Relaxed structures from a DFT study of Al on Ga's site at the threading mixed (a+c) dislocation in GaN (P63mc)

They can include metastable forms and reference structures, such as a clean host or a free molecule. Learned potentials proposed many of the starting structures, and made any amorphous part.

The host alone in the dipole's cell (336 Ga and 336 N atoms), relaxed in r2SCAN:
672
Lattice="19.2073 -19.3712 2.4399 18.9034 19.3712 -3.2153 0 0 10.3674" pbc="T T T"
N 16.953 11.996 -1.868
N 21.709 9.215 -1.776
N 20.168 11.985 -1.759
N 23.336 11.995 -1.795
N 15.479 14.844 -1.813
N 18.727 14.769 -1.66
Ga 13.677 10.167 -1.553
N 21.921 14.762 -1.638
Ga 28.04 7.449 -1.508
Ga 26.449 10.163 -1.373
N 20.63 17.535 -1.433
N 17.454 17.572 -1.445
Ga 16.892 10.119 -1.277
Ga 15.338 12.949 -1.319
Ga 24.911 7.425 -1.201
Ga 23.298 10.159 -1.181
Ga 24.937 12.915 -1.187
Ga 26.618 4.717 -1.125
Ga 18.546 7.351 -1.14
Ga 21.756 7.388 -1.085
Ga 20.113 10.133 -1.15
Ga 18.573 12.899 -1.13
Ga 21.773 12.907 -1.091
Ga 17.154 15.699 -1.002
Ga 20.336 4.613 -0.91
Ga 23.51 4.647 -0.936
Ga 20.359 15.672 -0.94
Ga 28.59 2.091 -0.791
Ga 25.461 1.912 -0.69
Ga 19.084 18.451 -0.715
Ga 35.336 0.976 -0.631
Ga 32.203 1.266 -0.617
Ga 19.143 1.822 -0.62
Ga 22.304 1.865 -0.627
Ga 30.313 -0.507 -0.486
N 32.566 4.784 -0.375
Ga 21.061 -0.928 -0.29
Ga 24.223 -0.89 -0.317
Ga 27.363 -0.809 -0.331
N 7.079 4.641 -0.281
Ga 12.851 0.537 -0.125
Ga 34.169 3.787 -0.117
N 10.353 4.575 -0.112
N 8.861 7.397 -0.063
Ga 26.215 -3.632 0.027
Ga 9.882 0.84 0.03
Ga 3.568 0.918 0.049
Ga 6.732 0.911 0.038
N 31.308 -4.39 0.118
N 10.523 10.209 0.099
Ga 29.489 -3.551 0.244
N 12.118 7.325 0.22
Ga 16.794 -3.801 0.319
Ga 5.444 3.695 0.262
Ga 8.654 3.664 0.331
N 29.552 4.798 0.267
N 13.715 4.409 0.403
N 27.979 7.47 0.432
N 13.721 10.182 0.42
Ga 7.21 6.469 0.454
Ga 11.926 3.575 0.557
Ga 10.428 6.414 0.64
N 15.328 7.284 0.591
N 26.404 10.183 0.571
N 15.374 12.969 0.648
Ga 31.273 -6.287 0.725
N 12.202 -4.772 0.724
Ga 31.188 4.079 0.713
N 24.89 7.418 0.745
N 16.916 10.124 0.689
Ga 15.398 -6.588 0.833
N 26.593 4.69 0.817
N 18.564 7.331 0.823
N 20.114 10.135 0.808
N 23.277 10.167 0.769
N 18.572 12.917 0.83
N 24.893 12.946 0.761
N 10.641 -7.437 0.882
N 17.13 4.504 0.93
Ga 29.605 6.605 0.883
N 21.759 7.375 0.869
Ga 12.081 9.207 0.866
N 21.749 12.928 0.863
N 33.482 -1.653 0.997
N 20.363 4.581 1.05
N 23.523 4.622 1.016
Ga 13.672 6.289 1.017
N 17.133 15.727 0.959
N 20.323 15.704 1.017
Ga 28.017 9.274 1.059
Ga 13.693 12.058 1.071
N 7.548 -7.387 1.233
Ga 13.845 -4.065 1.185
Ga 33.129 -3.533 1.244
N 28.647 2.009 1.159
Ga 15.275 9.175 1.188
N 19.043 18.493 1.239
Ga 12.275 -6.585 1.333
N 9.224 -4.666 1.264
N 35.356 1.03 1.328
N 32.235 1.344 1.322
N 19.171 1.778 1.34
N 22.335 1.832 1.33
N 25.497 1.873 1.269
Ga 26.5 6.533 1.314
Ga 24.877 9.25 1.34
Ga 16.932 11.982 1.348
N 30.295 -0.528 1.439
N 16.014 1.633 1.356
Ga 28.193 3.837 1.408
Ga 16.951 6.4 1.405
Ga 18.508 9.2 1.403
Ga 23.338 11.993 1.438
Ga 15.449 14.8 1.399
Ga 10.691 -9.24 1.498
N 6.158 -4.608 1.493
Ga 20.189 6.45 1.549
Ga 23.37 6.479 1.52
Ga 21.715 9.226 1.454
Ga 20.156 11.977 1.467
N 11.202 -1.986 1.562
N 24.248 -0.926 1.638
N 27.378 -0.854 1.619
Ga 15.611 3.506 1.592
Ga 18.702 14.745 1.561
Ga 21.902 14.746 1.591
N 8.057 -1.85 1.681
N 14.765 -1.367 1.706
N 17.907 -1.061 1.726
N 21.086 -0.968 1.667
Ga 35.142 -0.855 1.74
Ga 18.812 3.651 1.747
Ga 25.137 3.733 1.684
Ga 9.162 -6.505 1.777
Ga 10.829 -3.824 1.847
N 4.895 -1.833 1.757
N 12.834 0.567 1.804
Ga 21.998 3.697 1.772
N 34.142 3.868 1.817
Ga 17.43 17.535 1.78
Ga 20.601 17.512 1.794
N 23.036 -3.713 1.948
Ga 32.113 -0.578 1.882
N 19.877 -3.752 2.024
N 26.245 -3.674 1.989
N 3.594 0.942 2.004
N 6.757 0.939 1.992
N 9.897 0.881 1.982
Ga 23.973 0.949 2.05
Ga 27.157 1.034 1.991
Ga 30.357 1.475 2.027
N 23.069 -14.725 2.123
Ga 7.765 -3.709 2.131
Ga 17.673 0.827 2.107
Ga 20.809 0.908 2.082
Ga 33.849 2.015 2.126
N 19.9 -14.72 2.191
N 21.625 -6.488 2.191
N 24.819 -6.459 2.174
N 29.514 -3.559 2.191
N 5.469 3.719 2.22
N 21.63 -11.98 2.271
N 24.828 -11.968 2.253
N 23.27 -9.225 2.263
N 26.488 -9.197 2.321
N 28.059 -6.397 2.325
N 16.772 -3.884 2.256
Ga 4.629 -3.692 2.251
Ga 14.655 0.575 2.251
N 8.685 3.699 2.293
N 16.783 -14.655 2.385
N 18.475 -11.968 2.433
N 20.094 -9.247 2.361
N 18.475 -6.539 2.374
Ga 19.559 -1.886 2.443
Ga 22.721 -1.841 2.388
Ga 25.886 -1.791 2.383
Ga 29.052 -1.665 2.36
Ga 12.88 -1.403 2.406
Ga 9.705 -1.004 2.384
Ga 6.52 -0.931 2.449
N 7.233 6.488 2.414
Ga 19.607 -18.452 2.523
Ga 16.394 -2.037 2.535
Ga 3.346 -0.924 2.486
N 11.959 3.596 2.516
N 31.065 3.76 2.529
N 16.937 -9.256 2.62
N 10.464 6.431 2.606
Ga 21.476 -15.684 2.723
N 31.34 -6.291 2.703
Ga 21.495 -4.623 2.692
Ga 24.672 -4.583 2.67
Ga 11.564 1.699 2.714
Ga 2.045 1.847 2.731
Ga 5.212 1.85 2.71
Ga 8.385 1.817 2.724
Ga 18.337 -15.676 2.837
N 15.334 -11.935 2.753
Ga 23.239 -7.371 2.846
N 15.34 -6.561 2.772
Ga 27.93 -4.494 2.798
N 29.543 6.539 2.821
N 12.116 9.199 2.838
Ga 20.063 -12.919 2.942
Ga 23.223 -12.908 2.853
Ga 21.698 -10.153 2.939
Ga 24.876 -10.125 2.912
Ga 26.444 -7.326 2.902
Ga 18.39 -4.684 2.86
Ga 7.099 4.614 2.941
Ga 32.671 4.685 2.872
Ga 28.085 -10.112 3.036
N 13.786 -9.24 3.011
Ga 20.09 -7.41 2.953
N 13.727 -3.782 3.003
N 13.734 6.299 2.995
N 27.968 9.243 3
N 13.716 12.069 3.045
Ga 18.553 -10.162 3.119
Ga 29.679 -7.271 3.139
Ga 10.359 4.532 3.1
Ga 16.939 -12.884 3.179
N 12.202 -11.895 3.201
Ga 16.969 -7.44 3.236
N 33.116 -3.53 3.198
Ga 8.85 7.381 3.154
N 15.306 9.173 3.16
N 12.213 -6.528 3.272
Ga 15.318 -4.722 3.329
N 28.095 3.744 3.347
N 26.445 6.488 3.258
N 24.849 9.233 3.287
Ga 10.489 10.197 3.31
N 16.953 11.996 3.316
Ga 15.413 -10.143 3.448
N 10.635 -9.207 3.439
Ga 31.359 -4.422 3.355
N 16.977 6.379 3.371
Ga 12.079 7.3 3.429
N 18.523 9.195 3.365
N 21.709 9.215 3.407
N 20.168 11.985 3.425
N 23.336 11.995 3.389
N 15.479 14.844 3.371
N 15.54 3.519 3.528
Ga 29.698 4.745 3.512
N 20.178 6.426 3.507
N 23.336 6.447 3.471
N 18.727 14.769 3.524
N 21.921 14.762 3.546
Ga 13.83 -12.802 3.596
N 25.069 3.679 3.631
Ga 13.757 4.419 3.641
Ga 13.677 10.167 3.631
Ga 13.839 -7.445 3.67
N 9.103 -6.464 3.72
N 35.108 -0.814 3.692
N 18.768 3.62 3.705
N 21.947 3.654 3.726
Ga 28.04 7.449 3.675
N 17.453 17.572 3.739
N 10.735 -3.74 3.783
N 32.083 -0.564 3.818
Ga 15.294 7.291 3.802
Ga 26.449 10.163 3.81
N 20.63 17.535 3.75
Ga 12.264 -10.107 3.869
Ga 16.892 10.119 3.907
Ga 15.338 12.949 3.864
Ga 12.349 -4.729 3.97
N 20.755 0.859 4.036
N 23.908 0.895 4.006
N 27.088 0.974 3.951
N 30.29 1.359 3.966
Ga 18.546 7.351 4.043
Ga 24.911 7.425 3.982
Ga 20.113 10.133 4.034
Ga 23.298 10.159 4.003
Ga 24.937 12.915 3.996
Ga 10.707 -7.417 4.126
N 7.699 -3.66 4.077
N 17.623 0.787 4.057
N 33.842 2.094 4.075
Ga 17.084 4.555 4.143
Ga 26.618 4.717 4.058
Ga 21.756 7.388 4.099
Ga 18.573 12.899 4.054
Ga 21.773 12.907 4.093
N 4.578 -3.653 4.203
Ga 33.464 -1.725 4.217
N 14.618 0.547 4.185
Ga 23.51 4.647 4.248
Ga 17.154 15.699 4.182
Ga 20.359 15.672 4.244
N 22.669 -1.892 4.342
N 25.836 -1.848 4.338
N 28.976 -1.756 4.314
N 12.826 -1.328 4.342
N 9.647 -0.953 4.344
Ga 20.336 4.613 4.274
N 19.508 -1.94 4.397
N 3.296 -0.883 4.441
N 6.462 -0.885 4.405
Ga 28.59 2.091 4.393
N 19.63 -18.421 4.479
Ga 7.574 -7.386 4.474
Ga 9.253 -4.692 4.508
N 16.391 -2.115 4.486
Ga 25.461 1.912 4.494
Ga 19.084 18.451 4.469
N 21.445 -4.664 4.645
N 24.644 -4.618 4.63
Ga 35.336 0.976 4.553
Ga 32.203 1.266 4.567
Ga 15.989 1.71 4.578
Ga 19.143 1.822 4.564
Ga 22.304 1.865 4.556
N 21.494 -15.661 4.677
Ga 6.151 -4.623 4.728
Ga 30.313 -0.507 4.698
N 11.501 1.781 4.672
N 1.997 1.888 4.685
N 5.168 1.89 4.665
N 8.345 1.865 4.681
N 18.343 -15.642 4.787
N 23.233 -12.891 4.807
N 23.22 -7.386 4.801
N 18.315 -4.741 4.805
N 27.921 -4.545 4.768
Ga 11.149 -2.073 4.796
N 32.566 4.784 4.808
N 20.056 -12.902 4.891
N 21.684 -10.151 4.89
N 24.881 -10.122 4.87
N 20.046 -7.429 4.9
N 26.448 -7.342 4.865
Ga 8.026 -1.884 4.908
Ga 14.736 -1.285 4.943
Ga 17.886 -0.998 4.948
Ga 21.061 -0.928 4.893
Ga 24.223 -0.89 4.867
Ga 27.363 -0.809 4.853
N 7.079 4.641 4.903
N 28.109 -10.112 5.002
Ga 4.866 -1.855 4.985
N 16.91 -12.861 5.12
N 18.518 -10.161 5.064
N 29.715 -7.288 5.113
Ga 12.851 0.537 5.058
Ga 34.169 3.787 5.067
N 10.353 4.575 5.071
N 8.861 7.397 5.121
Ga 18.094 -17.506 5.241
N 16.901 -7.471 5.179
Ga 23.012 -3.679 5.175
Ga 26.215 -3.632 5.211
Ga 9.882 0.84 5.214
Ga 3.568 0.918 5.233
Ga 6.732 0.911 5.221
N 15.202 -4.813 5.267
N 31.308 -4.39 5.302
Ga 19.864 -3.712 5.256
N 10.523 10.209 5.282
Ga 19.953 -14.756 5.425
Ga 23.106 -14.752 5.352
N 15.358 -10.16 5.389
Ga 21.625 -6.462 5.424
Ga 24.802 -6.431 5.4
Ga 29.489 -3.551 5.428
Ga 5.444 3.695 5.446
N 12.118 7.325 5.403
N 13.763 -12.843 5.536
Ga 21.661 -11.991 5.504
Ga 24.839 -11.977 5.478
Ga 23.276 -9.215 5.492
Ga 26.475 -9.191 5.543
Ga 28.023 -6.377 5.543
Ga 16.794 -3.801 5.503
Ga 8.654 3.664 5.514
N 29.553 4.798 5.451
Ga 16.858 -14.707 5.626
Ga 20.121 -9.239 5.598
N 13.765 -7.479 5.61
Ga 18.497 -6.511 5.615
N 13.715 4.409 5.586
Ga 7.21 6.469 5.637
N 27.979 7.47 5.615
N 13.721 10.182 5.604
Ga 18.527 -11.987 5.672
Ga 11.926 3.575 5.741
N 12.202 -10.136 5.809
Ga 10.428 6.413 5.823
N 15.328 7.284 5.775
N 26.404 10.183 5.755
N 15.374 12.969 5.832
Ga 16.985 -9.267 5.862
Ga 31.273 -6.287 5.908
N 12.202 -4.772 5.908
Ga 31.188 4.079 5.897
N 24.89 7.418 5.928
N 16.916 10.124 5.873
N 24.893 12.946 5.945
Ga 15.4 -11.972 5.994
Ga 15.398 -6.588 6.017
N 26.593 4.69 6
N 18.564 7.331 6.007
Ga 12.081 9.207 6.049
N 20.114 10.135 5.991
N 23.277 10.167 5.953
N 18.572 12.917 6.014
N 21.749 12.928 6.046
N 10.641 -7.437 6.066
N 17.13 4.504 6.113
Ga 29.605 6.605 6.067
N 21.759 7.375 6.053
N 17.133 15.727 6.142
N 33.482 -1.653 6.181
N 20.363 4.581 6.234
N 23.523 4.622 6.199
Ga 13.672 6.289 6.201
Ga 28.017 9.274 6.243
N 20.324 15.704 6.2
Ga 13.843 -9.27 6.255
N 28.647 2.009 6.343
Ga 13.693 12.058 6.255
Ga 12.271 -11.933 6.444
N 7.548 -7.387 6.417
N 9.224 -4.666 6.448
Ga 13.845 -4.065 6.369
Ga 33.129 -3.533 6.428
Ga 15.275 9.175 6.372
N 19.043 18.493 6.422
Ga 12.275 -6.585 6.517
N 35.356 1.03 6.512
N 32.235 1.344 6.506
N 16.014 1.633 6.539
N 19.171 1.778 6.524
N 22.336 1.832 6.514
N 25.497 1.873 6.452
Ga 26.5 6.533 6.498
Ga 24.877 9.25 6.523
Ga 16.932 11.982 6.532
N 30.295 -0.528 6.622
Ga 28.193 3.837 6.592
Ga 16.951 6.4 6.589
Ga 18.508 9.2 6.587
Ga 21.715 9.226 6.637
Ga 23.338 11.993 6.622
Ga 15.449 14.8 6.582
Ga 10.691 -9.24 6.681
N 6.158 -4.608 6.676
N 11.202 -1.986 6.746
Ga 20.189 6.45 6.733
Ga 23.37 6.479 6.704
Ga 20.156 11.977 6.651
Ga 18.702 14.745 6.745
N 24.248 -0.926 6.822
N 27.378 -0.854 6.802
Ga 15.611 3.506 6.776
Ga 21.902 14.746 6.775
N 8.057 -1.85 6.865
N 4.895 -1.832 6.941
N 14.765 -1.367 6.89
N 17.907 -1.061 6.91
N 21.086 -0.968 6.85
Ga 35.142 -0.855 6.924
Ga 18.812 3.651 6.931
Ga 25.137 3.733 6.868
Ga 9.162 -6.505 6.961
Ga 10.829 -3.824 7.031
N 12.834 0.567 6.988
Ga 21.998 3.697 6.955
N 34.142 3.868 7.001
Ga 17.43 17.535 6.963
Ga 20.601 17.512 6.978
N 23.036 -3.713 7.132
Ga 32.113 -0.578 7.066
N 18.045 -17.456 7.195
N 19.877 -3.752 7.207
N 26.245 -3.674 7.172
N 3.594 0.942 7.188
N 6.757 0.939 7.176
N 9.897 0.881 7.166
Ga 23.973 0.949 7.234
Ga 27.157 1.034 7.174
Ga 30.357 1.475 7.211
N 23.069 -14.725 7.307
Ga 7.765 -3.709 7.315
Ga 17.673 0.827 7.291
Ga 20.809 0.908 7.266
Ga 33.849 2.015 7.31
N 19.9 -14.721 7.375
N 24.828 -11.968 7.436
N 23.27 -9.225 7.446
N 21.625 -6.488 7.375
N 24.819 -6.459 7.358
N 16.772 -3.884 7.44
Ga 4.629 -3.692 7.435
N 29.513 -3.559 7.375
Ga 14.655 0.575 7.435
N 5.469 3.719 7.404
N 21.631 -11.98 7.455
N 20.094 -9.247 7.545
N 26.488 -9.197 7.505
N 28.059 -6.397 7.509
Ga 29.052 -1.665 7.543
N 8.685 3.698 7.477
N 16.783 -14.655 7.569
N 18.475 -11.968 7.617
N 18.475 -6.539 7.558
Ga 19.559 -1.886 7.626
Ga 22.721 -1.841 7.571
Ga 25.886 -1.791 7.567
Ga 12.88 -1.403 7.59
Ga 9.705 -1.004 7.568
Ga 6.52 -0.931 7.633
N 7.233 6.488 7.598
Ga 19.607 -18.452 7.706
Ga 16.394 -2.037 7.718
Ga 3.346 -0.924 7.67
N 11.96 3.596 7.699
N 31.065 3.76 7.712
N 16.937 -9.256 7.804
N 10.464 6.431 7.79
Ga 21.476 -15.684 7.907
N 15.334 -11.935 7.937
N 31.341 -6.291 7.887
Ga 21.495 -4.623 7.876
Ga 24.672 -4.583 7.854
Ga 11.564 1.699 7.898
Ga 2.045 1.846 7.915
Ga 5.212 1.85 7.893
Ga 8.385 1.817 7.907
Ga 18.337 -15.676 8.021
Ga 23.223 -12.908 8.037
Ga 23.239 -7.371 8.03
N 15.34 -6.561 7.956
Ga 18.39 -4.684 8.044
Ga 27.93 -4.494 7.982
N 29.543 6.539 8.005
N 12.116 9.199 8.022
Ga 20.063 -12.919 8.126
Ga 21.698 -10.153 8.123
Ga 24.876 -10.125 8.096
Ga 20.09 -7.41 8.136
Ga 26.444 -7.326 8.085
Ga 7.099 4.614 8.125
Ga 32.671 4.685 8.056
Ga 28.085 -10.112 8.22
N 13.786 -9.24 8.195
N 13.727 -3.782 8.187
N 13.734 6.299 8.179
N 27.968 9.243 8.184
N 13.716 12.069 8.228
Ga 18.553 -10.162 8.303
Ga 29.678 -7.27 8.323
Ga 10.359 4.532 8.284
Ga 8.85 7.381 8.337
N 15.306 9.173 8.344
Ga 16.939 -12.884 8.362
N 12.202 -11.895 8.384
Ga 16.969 -7.44 8.42
N 33.116 -3.53 8.382
N 26.445 6.488 8.442
N 12.213 -6.528 8.456
Ga 15.318 -4.722 8.513
Ga 31.359 -4.423 8.539
N 28.095 3.744 8.53
N 18.523 9.195 8.548
N 24.849 9.233 8.47
Ga 10.489 10.197 8.494
Ga 15.413 -10.143 8.632
N 10.635 -9.207 8.623
N 16.977 6.379 8.555
Ga 12.079 7.3 8.613
N 15.54 3.519 8.711
Ga 29.698 4.745 8.695
N 20.178 6.426 8.69
N 23.336 6.447 8.654
Ga 13.83 -12.802 8.78
N 25.069 3.679 8.815
Ga 13.757 4.419 8.825
Ga 13.839 -7.445 8.854
N 9.103 -6.464 8.904
N 35.108 -0.814 8.876
N 18.768 3.62 8.889
N 21.947 3.654 8.909
N 10.735 -3.74 8.967
N 32.083 -0.564 9.002
Ga 15.294 7.291 8.985
Ga 12.264 -10.107 9.053
N 27.088 0.974 9.135
N 30.29 1.36 9.15
Ga 12.349 -4.729 9.154
N 17.623 0.787 9.241
N 20.755 0.859 9.219
N 23.908 0.895 9.19
Ga 10.707 -7.417 9.31
N 7.699 -3.66 9.261
N 33.842 2.095 9.259
Ga 17.084 4.555 9.326
N 4.578 -3.653 9.386
Ga 33.464 -1.725 9.401
N 14.618 0.547 9.368
N 22.669 -1.892 9.526
N 25.836 -1.848 9.522
N 28.976 -1.756 9.498
N 12.826 -1.328 9.526
N 9.647 -0.953 9.527
N 19.508 -1.94 9.581
N 3.296 -0.883 9.624
N 6.462 -0.885 9.588
N 19.63 -18.421 9.662
Ga 7.574 -7.386 9.657
Ga 9.253 -4.692 9.692
N 16.391 -2.115 9.669
N 21.445 -4.664 9.828
N 24.644 -4.618 9.814
Ga 15.989 1.71 9.761
N 5.168 1.89 9.848
N 21.494 -15.661 9.86
Ga 6.151 -4.623 9.912
N 11.501 1.781 9.856
N 1.997 1.888 9.869
N 8.345 1.865 9.864
N 18.343 -15.642 9.97
N 23.233 -12.891 9.991
N 23.22 -7.386 9.985
N 26.448 -7.342 10.049
N 18.315 -4.741 9.989
N 27.921 -4.545 9.952
Ga 11.15 -2.073 9.979
N 20.056 -12.902 10.075
N 21.684 -10.151 10.074
N 24.881 -10.122 10.054
N 20.046 -7.429 10.084
Ga 8.026 -1.884 10.091
Ga 14.736 -1.285 10.127
Ga 17.886 -0.998 10.131
N 18.518 -10.161 10.248
N 28.109 -10.112 10.186
Ga 4.866 -1.855 10.169
N 16.91 -12.86 10.304
N 29.715 -7.287 10.296
Ga 18.094 -17.506 10.425
N 16.901 -7.471 10.362
Ga 19.864 -3.712 10.44
Ga 23.012 -3.679 10.359
Ga 23.106 -14.752 10.536
N 15.202 -4.813 10.451
Ga 19.953 -14.756 10.609
N 15.358 -10.16 10.573
Ga 21.625 -6.462 10.607
Ga 24.802 -6.431 10.584
N 13.763 -12.843 10.72
Ga 21.661 -11.991 10.687
Ga 24.839 -11.977 10.662
Ga 23.276 -9.215 10.676
Ga 26.474 -9.191 10.727
Ga 28.023 -6.377 10.727
Ga 16.858 -14.707 10.809
Ga 20.121 -9.239 10.781
N 13.765 -7.479 10.794
Ga 18.497 -6.511 10.799
Ga 18.527 -11.987 10.856
N 12.202 -10.136 10.992
Ga 16.985 -9.267 11.045
Ga 15.4 -11.972 11.178
Ga 13.843 -9.27 11.439
Ga 12.271 -11.933 11.627
N 18.045 -17.456 12.379
